Relaxed structures: Cu(001) on Ti-ended Ti2SC(0001) (211 MAX structure)

The metal film is strained to fit the substrate, and the learned potential PET-MAD placed it. DFT then relaxed the substrate's upper half and the film's two nearest planes, with the rest of the film rigid.

The substrate's slab alone (20 C, 20 S and 40 Ti atoms), relaxed in r2SCAN+rVV10:
80
Lattice="-4.7932 2.7673 0 -7.9886 -13.8367 0 0 0 28.3037" pbc="T T F"
S -11.184 -10.147 5.5
S -7.989 -10.147 5.5
S -9.587 -7.38 5.5
S -6.391 -7.38 5.5
S -7.989 -4.612 5.5
S -4.793 -4.612 5.5
S -6.391 -1.845 5.5
S -3.196 -1.845 5.5
S -4.793 0.923 5.5
S -1.598 0.922 5.5
Ti -7.99 -11.992 7.005
Ti -9.587 -9.224 7.005
Ti -6.392 -9.224 7.005
Ti -7.99 -6.457 7.005
Ti -4.794 -6.457 7.005
Ti -6.392 -3.69 7.005
Ti -3.196 -3.69 7.005
Ti -4.794 -0.922 7.005
Ti -1.599 -0.922 7.005
Ti -3.196 1.845 7.005
C -9.587 -11.069 8.258
C -6.391 -11.069 8.258
C -7.989 -8.302 8.258
C -4.793 -8.302 8.258
C -6.391 -5.535 8.258
C -3.196 -5.535 8.258
C -4.793 -2.767 8.258
C -1.598 -2.767 8.258
C -3.196 0 8.258
C 0 0 8.258
Ti -11.184 -10.147 9.351
Ti -7.989 -10.147 9.351
Ti -9.586 -7.379 9.351
Ti -6.391 -7.38 9.351
Ti -7.989 -4.612 9.351
Ti -4.793 -4.612 9.351
Ti -6.391 -1.845 9.351
Ti -3.195 -1.845 9.351
Ti -4.793 0.922 9.351
Ti -1.598 0.923 9.351
S -7.989 -11.992 11.041
S -9.586 -9.224 11.041
S -6.391 -9.224 11.041
S -7.989 -6.457 11.041
S -4.793 -6.457 11.041
S -6.391 -3.69 11.041
S -3.195 -3.69 11.041
S -4.793 -0.922 11.041
S -1.598 -0.922 11.041
S -3.195 1.845 11.041
Ti -11.184 -10.147 12.718
Ti -7.989 -10.147 12.718
Ti -9.586 -7.38 12.718
Ti -6.391 -7.38 12.718
Ti -7.989 -4.612 12.718
Ti -4.793 -4.612 12.718
Ti -6.391 -1.845 12.718
Ti -3.195 -1.845 12.718
Ti -4.793 0.922 12.718
Ti -1.598 0.922 12.718
C -9.586 -11.07 13.901
C -6.391 -11.07 13.901
C -7.989 -8.302 13.901
C -4.793 -8.302 13.901
C -6.391 -5.535 13.901
C -3.195 -5.535 13.901
C -4.793 -2.768 13.901
C -1.598 -2.768 13.901
C -3.195 0 13.901
C 0 0 13.901
Ti -7.989 -11.992 14.904
Ti -9.587 -9.225 14.904
Ti -6.391 -9.225 14.904
Ti -7.989 -6.457 14.904
Ti -4.794 -6.458 14.904
Ti -6.391 -3.69 14.904
Ti -3.196 -3.69 14.904
Ti -4.794 -0.923 14.904
Ti -1.598 -0.923 14.904
Ti -3.196 1.844 14.904

The strained film alone (60 Cu atoms), relaxed in r2SCAN+rVV10:
60
Lattice="-4.7932 2.7673 0 -7.9886 -13.8367 0 0 0 28.3037" pbc="T T F"
Cu -7.731 -11.974 17.05
Cu -10.181 -11.79 17.05
Cu -7.624 -9.576 17.05
Cu -10.074 -9.391 17.05
Cu -5.068 -7.362 17.05
Cu -7.518 -7.177 17.05
Cu -9.968 -6.993 17.05
Cu -4.961 -4.963 17.05
Cu -7.411 -4.779 17.05
Cu -2.405 -2.75 17.05
Cu -4.855 -2.565 17.05
Cu -7.305 -2.381 17.05
Cu -2.299 -0.351 17.05
Cu -4.748 -0.167 17.05
Cu -4.642 2.232 17.05
Cu -9.01 -13.081 18.872
Cu -6.454 -10.867 18.872
Cu -8.903 -10.682 18.872
Cu -11.353 -10.498 18.872
Cu -6.347 -8.468 18.872
Cu -8.797 -8.284 18.872
Cu -3.791 -6.254 18.872
Cu -6.241 -6.07 18.872
Cu -8.69 -5.885 18.872
Cu -3.684 -3.856 18.872
Cu -6.134 -3.672 18.872
Cu -1.128 -1.642 18.872
Cu -3.578 -1.458 18.872
Cu -6.028 -1.273 18.872
Cu -3.471 0.941 18.872
Cu -7.732 -11.973 20.751
Cu -10.182 -11.788 20.751
Cu -7.626 -9.574 20.751
Cu -10.076 -9.39 20.751
Cu -5.07 -7.361 20.751
Cu -7.519 -7.176 20.751
Cu -9.969 -6.992 20.751
Cu -4.963 -4.962 20.751
Cu -7.413 -4.778 20.751
Cu -2.407 -2.748 20.751
Cu -4.857 -2.564 20.751
Cu -7.306 -2.379 20.751
Cu -2.3 -0.35 20.751
Cu -4.75 -0.165 20.751
Cu -4.643 2.233 20.751
Cu -9.011 -13.08 22.531
Cu -6.454 -10.866 22.531
Cu -8.904 -10.681 22.531
Cu -11.354 -10.497 22.531
Cu -6.348 -8.467 22.531
Cu -8.798 -8.283 22.531
Cu -3.792 -6.253 22.531
Cu -6.241 -6.069 22.531
Cu -8.691 -5.884 22.531
Cu -3.685 -3.855 22.531
Cu -6.135 -3.671 22.531
Cu -1.129 -1.641 22.531
Cu -3.578 -1.457 22.531
Cu -6.028 -1.272 22.531
Cu -3.472 0.942 22.531
